Relaxed point defects in BaCu2Te2 (Pnma)

Each is one defect in a periodic cell, named by the atoms that it adds and removes. Nearby atoms may have rearranged, and its site needn't be the most stable one. Unless it was free, the lattice is the bulk crystal's, which may come from another functional.

One interstitial H atom (Ba12Cu24HTe24, charge +1), relaxed in r2SCAN:
61
Lattice="-10.1338 0 0 0 0 -11.4829 0 -13.3344 0" pbc="T T T"
Te -6.395 -12.174 -11.062
Cu -9.332 -7.822 -10.972
Te -6.664 -7.73 -11.04
Cu -9.338 -3.385 -10.971
Te -6.676 -3.304 -11.034
Cu -9.788 -12.244 -10.91
H -8.145 -12.139 -10.617
Cu -5.503 -9.878 -10.192
Cu -5.583 -5.507 -10.177
Cu -5.583 -1.134 -10.16
Te -9.892 -5.583 -9.563
Te -9.923 -1.147 -9.553
Te -9.918 -9.997 -9.534
Ba -2.613 -7.752 -9.458
Ba -2.616 -3.348 -9.465
Ba -2.695 -12.223 -9.418
Ba -7.688 -12.225 -7.766
Ba -7.663 -7.761 -7.768
Ba -7.673 -3.346 -7.767
Te -4.838 -9.971 -7.664
Te -4.833 -5.534 -7.668
Te -4.843 -1.102 -7.662
Cu -0.513 -5.504 -7.052
Cu -0.53 -9.952 -7.019
Cu -0.521 -1.061 -7.035
Cu -4.277 -12.186 -6.264
Cu -4.263 -7.739 -6.265
Cu -4.265 -3.302 -6.261
Te -1.614 -12.183 -6.215
Te -1.592 -7.724 -6.218
Te -1.593 -3.296 -6.223
Te -8.514 -10.01 -5.292
Te -8.526 -5.571 -5.279
Te -8.514 -1.132 -5.289
Cu -5.855 -9.956 -5.218
Cu -5.863 -5.513 -5.226
Cu -5.858 -1.074 -5.218
Cu -9.607 -12.255 -4.533
Cu -9.612 -7.809 -4.449
Cu -9.612 -3.366 -4.447
Te -5.285 -12.188 -3.83
Ba -2.428 -9.938 -3.758
Te -5.289 -7.741 -3.825
Te -5.291 -3.304 -3.823
Ba -2.432 -1.098 -3.758
Ba -2.444 -5.513 -3.725
Ba -7.498 -9.93 -2.053
Ba -7.501 -1.088 -2.05
Te -0.179 -12.165 -1.981
Ba -7.52 -5.513 -2.032
Te -0.225 -7.723 -1.928
Te -0.236 -3.264 -1.928
Cu -4.175 -12.207 -1.514
Cu -4.529 -7.791 -1.331
Cu -4.542 -3.359 -1.321
Te -3.425 -9.989 -0.47
Cu -0.757 -9.952 -0.53
Te -3.462 -5.559 -0.463
Cu -0.8 -5.465 -0.514
Te -3.467 -1.109 -0.469
Cu -0.805 -1.005 -0.541

One interstitial H atom (Ba12Cu24HTe24, charge -1), relaxed in r2SCAN:
61
Lattice="-10.1338 0 0 0 0 -11.4829 0 -13.3344 0" pbc="T T T"
Te -6.664 -7.763 -11.068
Cu -9.31 -12.216 -11.015
Te -6.618 -12.172 -11.043
Cu -9.332 -7.825 -10.981
Cu -9.304 -3.447 -11.009
Te -6.609 -3.348 -11.036
Cu -5.579 -9.951 -10.2
Cu -5.573 -5.569 -10.202
Cu -5.592 -1.074 -10.194
Te -9.688 -1.149 -9.682
Te -9.893 -10.018 -9.561
Te -9.889 -5.608 -9.561
Ba -2.663 -12.249 -9.489
Ba -2.612 -7.801 -9.469
Ba -2.637 -3.343 -9.482
H -2.438 -1.11 -8.549
Ba -7.771 -12.277 -7.762
Ba -7.668 -7.805 -7.788
Ba -7.742 -3.321 -7.763
Te -4.86 -10.019 -7.683
Te -4.85 -5.574 -7.681
Te -5.05 -1.117 -7.629
Cu -1.152 -1.08 -7.613
Cu -0.534 -5.513 -7.052
Cu -0.535 -9.97 -7.05
Cu -4.263 -12.27 -6.29
Cu -4.273 -7.817 -6.294
Cu -4.256 -3.304 -6.307
Te -1.567 -12.232 -6.249
Te -1.601 -7.754 -6.23
Te -1.567 -3.28 -6.248
Te -8.512 -10.028 -5.298
Te -8.514 -5.585 -5.297
Cu -5.848 -10.019 -5.233
Cu -5.844 -5.515 -5.231
Te -8.493 -1.14 -5.193
Cu -5.879 -1.069 -5.115
Cu -9.616 -12.27 -4.476
Cu -9.593 -7.817 -4.485
Cu -9.615 -3.366 -4.476
Te -5.228 -12.196 -3.803
Ba -2.423 -9.992 -3.766
Te -5.283 -7.764 -3.843
Ba -2.423 -5.53 -3.761
Te -5.229 -3.325 -3.812
Ba -2.39 -1.095 -3.749
Ba -7.492 -9.989 -2.053
Ba -7.486 -5.526 -2.051
Te -0.214 -12.174 -1.959
Te -0.192 -7.747 -1.966
Te -0.206 -3.311 -1.954
Ba -7.49 -1.087 -1.97
Cu -4.463 -12.243 -1.305
Cu -4.514 -7.802 -1.348
Cu -4.46 -3.382 -1.308
Te -3.416 -9.986 -0.492
Cu -0.741 -9.949 -0.547
Te -3.407 -5.61 -0.49
Cu -0.735 -5.514 -0.547
Te -3.42 -1.133 -0.476
Cu -0.769 -1.057 -0.522

One interstitial H atom (Ba12Cu24HTe24, atomic moments summing to 0.7 μB), loosely relaxed in r2SCAN:
61
Lattice="-10.1338 0 0 0 0 -11.4829 0 -13.3344 0" pbc="T T T"
Te -6.661 -7.751 -11.051
Cu -9.315 -12.241 -11.002
Te -6.64 -12.186 -11.038
Cu -9.333 -7.827 -10.971
Cu -9.304 -3.448 -11.007
Te -6.632 -3.313 -11.043
Cu -5.588 -9.962 -10.204
Cu -5.585 -5.525 -10.212
Cu -5.59 -1.074 -10.181
Te -9.707 -1.158 -9.679
Te -9.891 -10.028 -9.573
Te -9.894 -5.596 -9.566
Ba -2.631 -12.23 -9.485
Ba -2.606 -7.791 -9.494
Ba -2.612 -3.364 -9.48
H -2.381 -1.102 -8.416
Ba -7.714 -12.241 -7.765
Ba -7.662 -7.794 -7.786
Ba -7.695 -3.353 -7.762
Te -4.837 -10.017 -7.69
Te -4.834 -5.571 -7.696
Te -4.938 -1.125 -7.64
Cu -1.054 -1.096 -7.534
Cu -0.518 -9.961 -7.052
Cu -0.522 -5.522 -7.05
Cu -4.257 -12.257 -6.298
Cu -4.261 -7.792 -6.309
Cu -4.253 -3.343 -6.315
Te -1.57 -12.204 -6.224
Te -1.596 -7.752 -6.235
Te -1.577 -3.313 -6.215
Te -8.507 -10.011 -5.293
Te -8.512 -5.587 -5.292
Te -8.509 -1.13 -5.268
Cu -5.845 -10.022 -5.236
Cu -5.845 -5.536 -5.238
Cu -5.886 -1.099 -5.175
Cu -9.593 -12.25 -4.489
Cu -9.608 -7.811 -4.466
Cu -9.594 -3.358 -4.486
Te -5.275 -7.773 -3.854
Te -5.259 -12.214 -3.823
Ba -2.43 -9.985 -3.751
Te -5.253 -3.327 -3.832
Ba -2.423 -5.543 -3.74
Ba -2.405 -1.094 -3.737
Ba -7.484 -5.535 -2.052
Te -0.214 -12.182 -1.959
Ba -7.488 -9.976 -2.047
Te -0.208 -3.309 -1.959
Ba -7.498 -1.091 -2.032
Te -0.207 -7.75 -1.945
Cu -4.537 -12.256 -1.311
Cu -4.531 -7.805 -1.348
Cu -4.531 -3.363 -1.317
Te -3.453 -10.009 -0.5
Cu -0.781 -9.956 -0.544
Te -3.447 -5.589 -0.493
Cu -0.774 -5.508 -0.544
Te -3.441 -1.13 -0.472
Cu -0.789 -1.062 -0.532
